Relaxed point defects in Lu2YPt (Pnma)

Each is one defect in a periodic cell, named by the atoms that it adds and removes. Nearby atoms may have rearranged, and its site needn't be the most stable one. Unless it was free, the lattice is the bulk crystal's, which may come from another functional.

One interstitial H atom (HLu8Pt4Y4, net moment 0.9 μB), relaxed in r2SCAN with the lattice free:
17
Lattice="0.0194 -0.169 6.2807 7.0332 -0.1701 6.3005 -0.0009 9.5756 -0.2378" pbc="T T T"
Lu 1.28 4.169 1.903
Lu 1.179 0.579 2.01
Pt 0.844 6.896 3.395
Y 3.713 2.275 3.882
Lu 2.303 8.859 4.936
Lu 2.331 5.256 5.064
Y 0.224 2.245 5.384
Pt 4.341 7.141 5.697
Pt 2.744 2.072 6.587
Y 6.845 7.029 6.948
Lu 4.743 3.958 7.266
Lu 4.828 0.37 7.378
H 6.357 8.831 8.102
Y 3.308 6.93 8.385
Pt 6.253 2.361 9.013
Lu 5.869 8.631 10.227
Lu 5.799 5.041 10.404
